Relaxed structures from a DFT study of Ru(cymene)(chd) adsorbed on Ru(10-15)

They can include metastable forms and reference structures, such as a clean host or a free molecule. Learned potentials proposed many of the starting structures, and made any amorphous part.

A slab (C16H22Ru101), relaxed in rev-vdW-DF2 with the first 50 atoms held:
139
Lattice="14.2115 0 0 -6.4626 11.9131 0 0 0 27.5" pbc="T T F"
Ru 7.378 0.919 6
Ru 6.086 3.301 6
Ru 4.793 5.684 6
Ru 3.501 8.067 6
Ru 2.208 10.449 6
Ru 0.273 0.148 6.134
Ru -1.02 2.53 6.134
Ru -2.312 4.913 6.134
Ru -3.605 7.296 6.134
Ru -4.897 9.678 6.134
Ru 4.793 1.058 6.803
Ru 3.501 3.441 6.803
Ru 2.208 5.824 6.803
Ru 0.916 8.206 6.803
Ru -0.377 10.589 6.803
Ru 11.899 0.287 6.937
Ru 10.607 2.67 6.937
Ru 9.314 5.053 6.937
Ru 8.022 7.435 6.937
Ru 6.729 9.818 6.937
Ru 2.208 1.198 7.607
Ru 0.916 3.581 7.607
Ru -0.377 5.963 7.607
Ru -1.669 8.346 7.607
Ru -2.962 10.729 7.607
Ru 9.314 0.427 7.741
Ru 8.022 2.81 7.741
Ru 6.729 5.192 7.741
Ru 5.437 7.575 7.741
Ru 4.144 9.957 7.741
Ru -0.377 1.338 8.41
Ru -1.669 3.72 8.41
Ru -2.962 6.103 8.41
Ru -4.254 8.485 8.41
Ru -5.547 10.868 8.41
Ru 6.729 0.567 8.544
Ru 5.437 2.949 8.544
Ru 4.144 5.332 8.544
Ru 2.852 7.714 8.544
Ru 1.559 10.097 8.544
Ru 11.25 1.477 9.214
Ru 9.957 3.86 9.214
Ru 8.665 6.242 9.214
Ru 7.372 8.625 9.214
Ru 6.08 11.008 9.214
Ru 4.144 0.706 9.348
Ru 2.852 3.089 9.348
Ru 1.559 5.471 9.348
Ru 0.267 7.854 9.348
Ru -1.026 10.237 9.348
Ru 8.676 1.624 10.008
Ru 7.384 4.005 10.007
Ru 6.085 6.382 10.024
Ru 4.789 8.763 10.025
Ru 3.497 11.15 10.011
Ru 1.571 0.844 10.127
Ru 0.276 3.236 10.12
Ru -1.018 5.611 10.112
Ru -2.304 7.988 10.115
Ru -3.604 10.377 10.114
Ru 6.082 1.763 10.794
Ru 4.785 4.138 10.796
Ru 3.501 6.539 10.797
Ru 2.212 8.906 10.789
Ru 0.902 11.294 10.799
Ru 13.179 0.971 10.947
Ru 11.877 3.361 10.936
Ru 10.59 5.736 10.943
Ru 9.312 8.124 10.922
Ru 7.997 10.517 10.911
Ru 2.183 4.268 11.633
Ru 0.878 6.637 11.619
Ru -0.421 9.043 11.623
Ru -1.689 11.421 11.64
Ru 10.582 1.113 11.733
Ru 3.482 1.888 11.651
Ru 8 5.875 11.737
Ru 9.288 3.495 11.753
Ru 6.706 8.227 11.771
Ru 5.386 10.68 11.758
Ru 0.881 2.07 12.318
Ru -0.425 4.407 12.323
Ru -1.709 6.775 12.329
Ru -2.931 9.14 12.317
Ru -4.301 11.559 12.359
Ru 7.971 1.248 12.473
Ru 6.687 3.632 12.47
Ru 5.403 5.981 12.489
Ru 2.767 10.807 12.468
Ru 4.115 8.456 12.626
Ru 12.581 2.22 13.088
Ru 11.293 4.579 13.091
Ru 10.023 6.937 13.087
Ru 8.703 9.244 13.094
Ru 5.496 1.438 13.234
Ru 4.195 3.778 13.23
Ru 1.493 8.561 13.21
Ru 0.295 10.972 13.234
Ru 7.394 11.74 13.179
Ru 2.865 6.128 13.252
Ru 6.318 9.497 13.944
H 1.351 2.412 14.533
C -4.196 11.685 14.534
H 3.158 0.388 14.7
H -2.959 9.89 14.665
C -4.002 10.252 14.666
H 5.541 6.379 14.787
C 3.096 8.095 14.775
C 4.037 9.195 14.893
H 3.585 10.194 14.859
C 0.971 0.335 14.97
H 2.033 8.453 15.057
H 12.997 2.004 15.153
C 3.431 6.741 15.21
H -3.744 7.586 15.226
C -5.002 9.371 15.189
C 0.983 1.801 15.4
C 7.701 11.365 15.434
C 7.895 9.922 15.53
C 4.866 6.534 15.666
C 5.232 9.055 15.696
C -0.378 2.353 15.815
H -0.377 3.451 15.811
H 2.661 6.258 15.834
H 8.773 7.336 15.8
C 9.614 8.046 15.785
H 6.864 11.786 15.995
H 3.024 1.828 16.226
H 4.949 5.61 16.259
H 5.419 9.936 16.332
C 5.407 7.74 16.442
H 7.429 9.435 16.391
C 1.992 2.045 16.537
H 6.463 7.568 16.709
H -0.664 2.009 16.824
H -4.229 8.161 16.822
H 1.954 3.1 16.852
H 1.752 1.414 17.408
H 4.856 7.822 17.401

A slab (C16H22Ru101), relaxed in rev-vdW-DF2 with the first 50 atoms held:
139
Lattice="14.2115 0 0 -6.4626 11.9131 0 0 0 27.5" pbc="T T F"
Ru 7.378 0.919 6
Ru 6.086 3.301 6
Ru 4.793 5.684 6
Ru 3.501 8.067 6
Ru 2.208 10.449 6
Ru 0.273 0.148 6.134
Ru -1.02 2.53 6.134
Ru -2.312 4.913 6.134
Ru -3.605 7.296 6.134
Ru -4.897 9.678 6.134
Ru 4.793 1.058 6.803
Ru 3.501 3.441 6.803
Ru 2.208 5.824 6.803
Ru 0.916 8.206 6.803
Ru -0.377 10.589 6.803
Ru 11.899 0.287 6.937
Ru 10.607 2.67 6.937
Ru 9.314 5.053 6.937
Ru 8.022 7.435 6.937
Ru 6.729 9.818 6.937
Ru 2.208 1.198 7.607
Ru 0.916 3.581 7.607
Ru -0.377 5.963 7.607
Ru -1.669 8.346 7.607
Ru -2.962 10.729 7.607
Ru 9.314 0.427 7.741
Ru 8.022 2.81 7.741
Ru 6.729 5.192 7.741
Ru 5.437 7.575 7.741
Ru 4.144 9.957 7.741
Ru -0.377 1.338 8.41
Ru -1.669 3.72 8.41
Ru -2.962 6.103 8.41
Ru -4.254 8.485 8.41
Ru -5.547 10.868 8.41
Ru 6.729 0.567 8.544
Ru 5.437 2.949 8.544
Ru 4.144 5.332 8.544
Ru 2.852 7.714 8.544
Ru 1.559 10.097 8.544
Ru 11.25 1.477 9.214
Ru 9.957 3.86 9.214
Ru 8.665 6.242 9.214
Ru 7.372 8.625 9.214
Ru 6.08 11.008 9.214
Ru 4.144 0.706 9.348
Ru 2.852 3.089 9.348
Ru 1.559 5.471 9.348
Ru 0.267 7.854 9.348
Ru -1.026 10.237 9.348
Ru 8.674 1.625 10.009
Ru 7.38 4.005 10.006
Ru 6.089 6.385 10.009
Ru 4.789 8.768 10.015
Ru 3.499 11.15 10.019
Ru 1.572 0.849 10.112
Ru 0.281 3.234 10.114
Ru -1.015 5.613 10.112
Ru -2.309 7.998 10.11
Ru -3.601 10.38 10.116
Ru 6.073 1.753 10.798
Ru 4.785 4.137 10.795
Ru 3.488 6.526 10.796
Ru 2.184 8.895 10.81
Ru 0.907 11.278 10.825
Ru 13.171 0.975 10.938
Ru 11.876 3.355 10.931
Ru 10.59 5.741 10.935
Ru 9.286 8.124 10.925
Ru 7.995 10.511 10.935
Ru 0.889 6.634 11.613
Ru -0.419 9.051 11.635
Ru -1.703 11.415 11.637
Ru 10.593 1.132 11.716
Ru 3.477 1.884 11.654
Ru 9.299 3.506 11.739
Ru 2.18 4.279 11.651
Ru 8.004 5.885 11.743
Ru 6.697 8.261 11.742
Ru 5.428 10.652 11.705
Ru 0.887 2.024 12.328
Ru -0.414 4.385 12.326
Ru -1.694 6.774 12.328
Ru -3.022 9.17 12.319
Ru -4.298 11.551 12.332
Ru 7.97 1.269 12.47
Ru 6.673 3.623 12.467
Ru 5.376 6.004 12.471
Ru 4.098 8.369 12.477
Ru 2.792 10.716 12.515
Ru 12.602 2.216 13.086
Ru 11.293 4.567 13.087
Ru 9.967 6.954 13.08
Ru 8.703 9.35 13.08
Ru 7.441 11.748 13.094
Ru 5.475 1.451 13.232
Ru 4.19 3.819 13.232
Ru 2.907 6.186 13.235
Ru 0.375 11.023 13.322
Ru 1.489 8.596 13.364
H -0.748 6.808 14.227
H 5.188 11.209 14.18
H -2.263 8.851 14.42
C -0.35 7.805 14.541
H 10.214 1.248 14.588
H 5.649 8.743 14.636
H -0.979 10.813 14.698
H 8.076 2.416 14.845
C -1.405 8.716 15.12
C 4.525 11.199 15.056
C 0.886 7.694 15.246
C 10.179 0.424 15.309
Ru 2.332 10.486 15.28
H 1.344 6.71 15.416
H 9.511 3.21 15.533
C -0.893 10.069 15.566
C 5.44 8.903 15.707
C 8.514 2.808 15.78
C 4.528 10.07 15.92
H -1.844 8.186 15.991
H 7.883 3.652 16.099
H 5.016 7.976 16.117
C 1.225 8.769 16.166
H 6.413 9.086 16.198
C 0.453 9.979 16.247
H -1.619 10.542 16.251
C 9.34 0.499 16.45
C 8.581 1.743 16.866
H 1.816 8.467 17.032
H 7.55 1.428 17.116
C 3.712 10.158 17.076
H 0.471 10.488 17.214
C 2.901 11.284 17.321
H 3.684 9.314 17.768
H 10.262 2.639 17.931
C 9.225 2.329 18.138
H 2.253 11.283 18.201
H 8.665 3.215 18.47
H 9.246 1.606 18.967

A slab (C16H22Ru101), relaxed in rev-vdW-DF2 with the first 50 atoms held:
139
Lattice="14.2115 0 0 -6.4626 11.9131 0 0 0 27.5" pbc="T T F"
Ru 7.378 0.919 6
Ru 6.086 3.301 6
Ru 4.793 5.684 6
Ru 3.501 8.067 6
Ru 2.208 10.449 6
Ru 0.273 0.148 6.134
Ru -1.02 2.53 6.134
Ru -2.312 4.913 6.134
Ru -3.605 7.296 6.134
Ru -4.897 9.678 6.134
Ru 4.793 1.058 6.803
Ru 3.501 3.441 6.803
Ru 2.208 5.824 6.803
Ru 0.916 8.206 6.803
Ru -0.377 10.589 6.803
Ru 11.899 0.287 6.937
Ru 10.607 2.67 6.937
Ru 9.314 5.053 6.937
Ru 8.022 7.435 6.937
Ru 6.729 9.818 6.937
Ru 2.208 1.198 7.607
Ru 0.916 3.581 7.607
Ru -0.377 5.963 7.607
Ru -1.669 8.346 7.607
Ru -2.962 10.729 7.607
Ru 9.314 0.427 7.741
Ru 8.022 2.81 7.741
Ru 6.729 5.192 7.741
Ru 5.437 7.575 7.741
Ru 4.144 9.957 7.741
Ru -0.377 1.338 8.41
Ru -1.669 3.72 8.41
Ru -2.962 6.103 8.41
Ru -4.254 8.485 8.41
Ru -5.547 10.868 8.41
Ru 6.729 0.567 8.544
Ru 5.437 2.949 8.544
Ru 4.144 5.332 8.544
Ru 2.852 7.714 8.544
Ru 1.559 10.097 8.544
Ru 11.25 1.477 9.214
Ru 9.957 3.86 9.214
Ru 8.665 6.242 9.214
Ru 7.372 8.625 9.214
Ru 6.08 11.008 9.214
Ru 4.144 0.706 9.348
Ru 2.852 3.089 9.348
Ru 1.559 5.471 9.348
Ru 0.267 7.854 9.348
Ru -1.026 10.237 9.348
Ru 8.671 1.623 10.007
Ru 7.385 4.007 10.013
Ru 6.092 6.388 10.013
Ru 4.796 8.768 10.008
Ru 3.502 11.151 10.008
Ru 1.57 0.847 10.117
Ru 0.275 3.235 10.117
Ru -1.016 5.613 10.117
Ru -2.305 8 10.108
Ru -3.603 10.383 10.117
Ru 6.08 1.756 10.797
Ru 4.785 4.139 10.796
Ru 3.493 6.525 10.797
Ru 2.2 8.903 10.798
Ru 0.906 11.288 10.798
Ru 11.884 3.356 10.95
Ru 10.582 5.746 10.936
Ru 9.294 8.121 10.935
Ru 8.002 10.515 10.949
Ru 13.18 0.983 10.962
Ru 3.479 1.887 11.648
Ru 2.187 4.272 11.646
Ru 10.58 1.116 11.713
Ru 9.296 3.495 11.739
Ru 0.887 6.652 11.654
Ru 6.705 8.267 11.74
Ru -0.4 9.035 11.65
Ru 5.417 10.644 11.712
Ru -1.695 11.413 11.653
Ru 7.999 5.88 11.751
Ru 0.914 2.04 12.318
Ru -0.419 4.424 12.328
Ru -1.71 6.79 12.327
Ru -2.998 9.166 12.327
Ru -4.281 11.537 12.329
Ru 7.965 1.244 12.472
Ru 6.678 3.623 12.472
Ru 5.385 6.009 12.472
Ru 4.091 8.385 12.471
Ru 2.799 10.772 12.476
Ru 12.58 2.208 13.145
Ru 11.287 4.619 13.082
Ru 10.005 6.97 13.087
Ru 8.731 9.326 13.082
Ru 7.427 11.731 13.147
Ru 5.481 1.434 13.235
Ru 4.204 3.82 13.236
Ru 2.9 6.194 13.235
Ru 1.606 8.575 13.236
Ru 0.31 10.966 13.237
H 1.842 2.531 14.435
H 3.769 11.21 14.486
C 11.927 1.702 15.257
C -1.016 2.426 15.328
C 6.693 11.449 15.31
C 0.215 0.262 15.357
C 11.906 0.258 15.417
H 10.999 2.248 15.443
H 0.796 4.506 15.37
C 0.234 1.703 15.519
C 1.546 2.451 15.525
H 6.69 10.37 15.485
C 4.151 11.442 15.512
H -1.044 3.49 15.558
H -5.339 11.609 15.559
H 2.922 0.749 15.689
H 9.839 0.134 16.005
C 1.432 3.892 16.027
H 2.429 4.361 16.03
H 4.261 10.479 16.031
C 2.684 1.69 16.208
H 3.6 2.301 16.193
H 1.027 3.934 17.05
Ru 13.127 0.962 17.09
H 2.438 1.46 17.257
H 10.657 0.469 18.393
C 11.631 0.889 18.67
H 0.772 2.414 18.709
C -0.212 1.952 18.838
H 10.909 2.898 18.852
H 6.072 10.775 18.918
C 6.219 11.858 18.911
C -0.223 0.528 18.988
H -1.203 3.834 19.133
H -5.786 11.827 19.066
C 11.569 2.212 19.407
C -1.235 2.816 19.551
H 11.096 2.067 20.396
H -0.955 2.914 20.616

A slab (C16H22Ru101), relaxed in rev-vdW-DF2 with the first 50 atoms held:
139
Lattice="14.2115 0 0 -6.4626 11.9131 0 0 0 27.5" pbc="T T F"
Ru 7.378 0.919 6
Ru 6.086 3.301 6
Ru 4.793 5.684 6
Ru 3.501 8.067 6
Ru 2.208 10.449 6
Ru 0.273 0.148 6.134
Ru -1.02 2.53 6.134
Ru -2.312 4.913 6.134
Ru -3.605 7.296 6.134
Ru -4.897 9.678 6.134
Ru 4.793 1.058 6.803
Ru 3.501 3.441 6.803
Ru 2.208 5.824 6.803
Ru 0.916 8.206 6.803
Ru -0.377 10.589 6.803
Ru 11.899 0.287 6.937
Ru 10.607 2.67 6.937
Ru 9.314 5.053 6.937
Ru 8.022 7.435 6.937
Ru 6.729 9.818 6.937
Ru 2.208 1.198 7.607
Ru 0.916 3.581 7.607
Ru -0.377 5.963 7.607
Ru -1.669 8.346 7.607
Ru -2.962 10.729 7.607
Ru 9.314 0.427 7.741
Ru 8.022 2.81 7.741
Ru 6.729 5.192 7.741
Ru 5.437 7.575 7.741
Ru 4.144 9.957 7.741
Ru -0.377 1.338 8.41
Ru -1.669 3.72 8.41
Ru -2.962 6.103 8.41
Ru -4.254 8.485 8.41
Ru -5.547 10.868 8.41
Ru 6.729 0.567 8.544
Ru 5.437 2.949 8.544
Ru 4.144 5.332 8.544
Ru 2.852 7.714 8.544
Ru 1.559 10.097 8.544
Ru 11.25 1.477 9.214
Ru 9.957 3.86 9.214
Ru 8.665 6.242 9.214
Ru 7.372 8.625 9.214
Ru 6.08 11.008 9.214
Ru 4.144 0.706 9.348
Ru 2.852 3.089 9.348
Ru 1.559 5.471 9.348
Ru 0.267 7.854 9.348
Ru -1.026 10.237 9.348
Ru 8.676 1.624 10.01
Ru 7.376 4.001 10.014
Ru 6.073 6.381 10.03
Ru 4.783 8.763 10.022
Ru 3.499 11.154 10.007
Ru 1.57 0.85 10.12
Ru 0.273 3.23 10.111
Ru -1.018 5.603 10.11
Ru -2.308 7.989 10.116
Ru -3.6 10.38 10.118
Ru 6.079 1.756 10.799
Ru 4.793 4.154 10.817
Ru 3.507 6.529 10.77
Ru 2.195 8.908 10.794
Ru 0.906 11.292 10.794
Ru 13.165 0.978 10.938
Ru 11.882 3.358 10.94
Ru 10.593 5.748 10.941
Ru 9.299 8.134 10.916
Ru 7.998 10.501 10.941
Ru 2.184 4.247 11.609
Ru 0.863 6.662 11.616
Ru -0.418 9.032 11.637
Ru -1.7 11.423 11.649
Ru 3.472 1.897 11.652
Ru 9.295 3.496 11.736
Ru 8.026 5.838 11.74
Ru 6.683 8.313 11.739
Ru 5.4 10.651 11.731
Ru 10.58 1.109 11.755
Ru 0.862 2.006 12.334
Ru -0.416 4.397 12.334
Ru -1.642 6.761 12.314
Ru -2.966 9.173 12.298
Ru -4.289 11.59 12.322
Ru 7.967 1.242 12.476
Ru 6.688 3.597 12.485
Ru 4.059 8.393 12.521
Ru 2.791 10.794 12.462
Ru 5.42 6.042 12.738
Ru 12.587 2.199 13.09
Ru 11.307 4.583 13.085
Ru 10.02 6.976 13.144
Ru 8.709 9.286 13.128
Ru 7.42 11.745 13.085
Ru 5.483 1.422 13.235
Ru 0.294 10.959 13.223
Ru 4.171 3.756 13.257
Ru 2.688 6.121 13.259
Ru 1.54 8.62 13.262
Ru 7.546 7.063 13.861
C 5.322 7.077 14.692
C 4.349 8.198 14.685
H 5.754 9.837 14.894
H 1.256 3.805 15.044
C 4.94 5.704 14.967
C 2.967 7.784 14.978
H -3.836 10.329 14.987
C -3.676 8.192 15.052
H -2.583 8.251 15.066
C -4.471 9.434 15.051
H 6.27 7.391 15.235
H 4.066 10.293 15.187
H 3.74 3.197 15.297
C 3.545 5.365 15.266
H 2.284 8.597 15.336
C 4.806 9.491 15.335
H 5.71 5.051 15.387
C 2.617 6.452 15.387
C 9.889 6.968 15.374
H 10.488 6.091 15.649
H 7.805 10.136 15.748
H 1.628 6.282 15.819
C 8.479 7.052 15.785
C 3.254 4.013 15.915
C 1.769 3.671 16.01
C 8.67 9.575 16.144
H 8.1 6.093 16.186
H 1.646 2.62 16.31
H 4.95 9.347 16.425
C 8.214 8.227 16.728
H 1.264 4.292 16.766
H 7.153 8.272 17.024
H -5.133 10.205 16.956
H 5.016 4.064 17.237
C 3.928 3.924 17.294
H 3.736 2.94 17.747
H 8.782 8.035 17.659
H 3.517 4.698 17.962

A slab (C16H22Ru101), relaxed in rev-vdW-DF2 with the first 50 atoms held:
139
Lattice="14.2115 0 0 -6.4626 11.9131 0 0 0 27.5" pbc="T T F"
Ru 7.378 0.919 6
Ru 6.086 3.301 6
Ru 4.793 5.684 6
Ru 3.501 8.067 6
Ru 2.208 10.449 6
Ru 0.273 0.148 6.134
Ru -1.02 2.53 6.134
Ru -2.312 4.913 6.134
Ru -3.605 7.296 6.134
Ru -4.897 9.678 6.134
Ru 4.793 1.058 6.803
Ru 3.501 3.441 6.803
Ru 2.208 5.824 6.803
Ru 0.916 8.206 6.803
Ru -0.377 10.589 6.803
Ru 11.899 0.287 6.937
Ru 10.607 2.67 6.937
Ru 9.314 5.053 6.937
Ru 8.022 7.435 6.937
Ru 6.729 9.818 6.937
Ru 2.208 1.198 7.607
Ru 0.916 3.581 7.607
Ru -0.377 5.963 7.607
Ru -1.669 8.346 7.607
Ru -2.962 10.729 7.607
Ru 9.314 0.427 7.741
Ru 8.022 2.81 7.741
Ru 6.729 5.192 7.741
Ru 5.437 7.575 7.741
Ru 4.144 9.957 7.741
Ru -0.377 1.338 8.41
Ru -1.669 3.72 8.41
Ru -2.962 6.103 8.41
Ru -4.254 8.485 8.41
Ru -5.547 10.868 8.41
Ru 6.729 0.567 8.544
Ru 5.437 2.949 8.544
Ru 4.144 5.332 8.544
Ru 2.852 7.714 8.544
Ru 1.559 10.097 8.544
Ru 11.25 1.477 9.214
Ru 9.957 3.86 9.214
Ru 8.665 6.242 9.214
Ru 7.372 8.625 9.214
Ru 6.08 11.008 9.214
Ru 4.144 0.706 9.348
Ru 2.852 3.089 9.348
Ru 1.559 5.471 9.348
Ru 0.267 7.854 9.348
Ru -1.026 10.237 9.348
Ru 8.675 1.623 10.006
Ru 7.383 4.002 10.005
Ru 6.084 6.375 10.024
Ru 4.783 8.764 10.012
Ru 3.497 11.153 10.009
Ru 1.569 0.844 10.13
Ru 0.274 3.237 10.116
Ru -1.016 5.614 10.109
Ru -2.299 7.996 10.123
Ru -3.608 10.379 10.118
Ru 6.084 1.758 10.793
Ru 4.785 4.13 10.792
Ru 3.506 6.533 10.787
Ru 2.22 8.899 10.797
Ru 0.896 11.289 10.797
Ru 13.177 0.973 10.943
Ru 11.878 3.369 10.929
Ru 10.588 5.739 10.939
Ru 9.306 8.127 10.927
Ru 8.004 10.519 10.914
Ru 2.182 4.271 11.63
Ru 0.879 6.659 11.631
Ru -0.401 9.036 11.642
Ru 10.583 1.118 11.732
Ru 3.477 1.884 11.656
Ru 8.004 5.874 11.732
Ru 6.717 8.211 11.748
Ru -1.696 11.414 11.65
Ru 9.287 3.495 11.755
Ru 5.369 10.694 11.758
Ru 0.874 2.075 12.319
Ru -0.419 4.418 12.317
Ru -1.718 6.777 12.333
Ru -2.944 9.133 12.322
Ru -4.311 11.56 12.379
Ru 7.976 1.239 12.471
Ru 6.686 3.621 12.466
Ru 5.412 5.983 12.482
Ru 2.782 10.812 12.461
Ru 4.091 8.404 12.651
Ru 12.573 2.235 13.083
Ru 11.286 4.586 13.086
Ru 10.017 6.935 13.085
Ru 8.692 9.27 13.11
Ru 5.496 1.427 13.231
Ru 4.186 3.757 13.224
Ru 1.572 8.584 13.235
Ru 0.296 10.978 13.232
Ru 7.371 11.744 13.159
Ru 2.89 6.099 13.28
Ru 6.194 9.469 13.845
H 1.293 2.4 14.55
C -4.367 11.628 14.597
H 5.722 6.188 14.65
H 3.009 0.297 14.77
C 3.428 8.513 14.842
C -4.24 10.19 14.795
H -3.218 9.788 14.853
C 0.823 0.343 14.998
H 2.767 9.389 15.029
H 12.905 2.093 15.13
C 2.794 7.221 15.17
C 3.61 6.049 15.326
C 4.826 8.786 15.335
C 8.913 9.369 15.299
C 0.885 1.811 15.415
C 7.492 11.424 15.425
H -4.041 7.607 15.461
C 5.093 6.26 15.58
H 1.787 7.236 15.609
C 7.612 9.981 15.57
C -0.462 2.414 15.799
H -0.421 3.511 15.792
H 8.439 7.304 15.799
H 3.15 5.215 15.869
C 9.252 8.036 15.918
H 4.837 9.751 15.884
H 6.639 11.892 15.922
H 5.482 5.458 16.228
C 5.344 7.634 16.2
H 2.907 1.771 16.283
H 6.413 7.74 16.425
H 7.055 9.55 16.405
C 1.878 2.024 16.572
H -0.782 2.084 16.802
H 1.867 3.079 16.887
H 9.465 8.139 16.999
H 4.812 7.666 17.173
H 1.598 1.403 17.439

A slab (C16H22Ru101), relaxed in rev-vdW-DF2 with the first 50 atoms held:
139
Lattice="14.2115 0 0 -6.4626 11.9131 0 0 0 27.5" pbc="T T F"
Ru 7.378 0.919 6
Ru 6.086 3.301 6
Ru 4.793 5.684 6
Ru 3.501 8.067 6
Ru 2.208 10.449 6
Ru 0.273 0.148 6.134
Ru -1.02 2.53 6.134
Ru -2.312 4.913 6.134
Ru -3.605 7.296 6.134
Ru -4.897 9.678 6.134
Ru 4.793 1.058 6.803
Ru 3.501 3.441 6.803
Ru 2.208 5.824 6.803
Ru 0.916 8.206 6.803
Ru -0.377 10.589 6.803
Ru 11.899 0.287 6.937
Ru 10.607 2.67 6.937
Ru 9.314 5.053 6.937
Ru 8.022 7.435 6.937
Ru 6.729 9.818 6.937
Ru 2.208 1.198 7.607
Ru 0.916 3.581 7.607
Ru -0.377 5.963 7.607
Ru -1.669 8.346 7.607
Ru -2.962 10.729 7.607
Ru 9.314 0.427 7.741
Ru 8.022 2.81 7.741
Ru 6.729 5.192 7.741
Ru 5.437 7.575 7.741
Ru 4.144 9.957 7.741
Ru -0.377 1.338 8.41
Ru -1.669 3.72 8.41
Ru -2.962 6.103 8.41
Ru -4.254 8.485 8.41
Ru -5.547 10.868 8.41
Ru 6.729 0.567 8.544
Ru 5.437 2.949 8.544
Ru 4.144 5.332 8.544
Ru 2.852 7.714 8.544
Ru 1.559 10.097 8.544
Ru 11.25 1.477 9.214
Ru 9.957 3.86 9.214
Ru 8.665 6.242 9.214
Ru 7.372 8.625 9.214
Ru 6.08 11.008 9.214
Ru 4.144 0.706 9.348
Ru 2.852 3.089 9.348
Ru 1.559 5.471 9.348
Ru 0.267 7.854 9.348
Ru -1.026 10.237 9.348
Ru 8.672 1.623 10.005
Ru 7.383 4.002 10.01
Ru 6.085 6.379 10.025
Ru 4.784 8.758 10.005
Ru 3.501 11.155 10.016
Ru 1.566 0.845 10.12
Ru 0.279 3.243 10.121
Ru -1.023 5.614 10.112
Ru -2.301 7.993 10.12
Ru -3.606 10.386 10.13
Ru 6.082 1.757 10.792
Ru 4.787 4.133 10.794
Ru 3.506 6.532 10.783
Ru 2.214 8.896 10.803
Ru 0.899 11.287 10.796
Ru 13.179 0.988 10.925
Ru 11.876 3.365 10.941
Ru 10.582 5.741 10.937
Ru 9.294 8.134 10.938
Ru 8.021 10.511 10.909
Ru 2.187 4.28 11.636
Ru 0.862 6.645 11.611
Ru -0.401 9.028 11.635
Ru 10.577 1.117 11.733
Ru 3.469 1.88 11.659
Ru 7.994 5.877 11.741
Ru 6.731 8.211 11.737
Ru 5.379 10.68 11.724
Ru -1.695 11.416 11.653
Ru 9.289 3.495 11.752
Ru 0.874 2.086 12.324
Ru -0.426 4.406 12.333
Ru -1.724 6.779 12.332
Ru -2.948 9.138 12.316
Ru -4.288 11.543 12.395
Ru 7.981 1.235 12.473
Ru 6.68 3.625 12.473
Ru 5.397 5.969 12.481
Ru 2.777 10.814 12.469
Ru 4.132 8.383 12.652
Ru 12.575 2.232 13.086
Ru 11.282 4.594 13.093
Ru 10.012 6.952 13.081
Ru 7.352 11.761 13.093
Ru 5.492 1.431 13.229
Ru 4.194 3.771 13.228
Ru 8.682 9.313 13.155
Ru 0.295 10.982 13.231
Ru 2.801 6.125 13.263
Ru 1.583 8.562 13.271
Ru 6.149 9.56 13.837
C -4.429 11.454 14.65
C 4.165 8.743 14.849
H 3.011 0 14.859
C 0.866 0.395 14.855
H 1.059 1.473 14.945
H -2.46 9.525 14.853
H 11.004 0.191 15.005
H 4.459 9.82 15.033
C -4.569 10.04 15.032
C 2.69 8.688 15.104
H 12.889 1.853 15.263
H 5.148 5.717 15.306
C 2.167 7.347 15.266
C 7.347 11.825 15.317
C 3.046 6.198 15.365
C 8.361 9.544 15.431
C -3.324 9.342 15.521
H 1.122 7.228 15.576
H 6.039 7.815 15.552
H -3.462 8.253 15.603
C 7.185 10.393 15.595
H 2.553 5.283 15.723
H 2.225 9.504 15.675
C 4.959 7.83 15.805
C 12.847 0.932 15.92
C 4.465 6.379 15.873
H 8.34 8.562 15.915
C 11.388 0.487 15.994
H 10.759 1.313 16.359
H 6.511 10.124 16.418
H -3.049 9.733 16.52
H 4.801 11.558 16.696
H 4.89 8.29 16.811
H 4.523 6.033 16.922
H 0.168 1.773 17.246
C 13.353 1.382 17.3
H 12.703 2.167 17.714
H 13.349 0.53 17.999
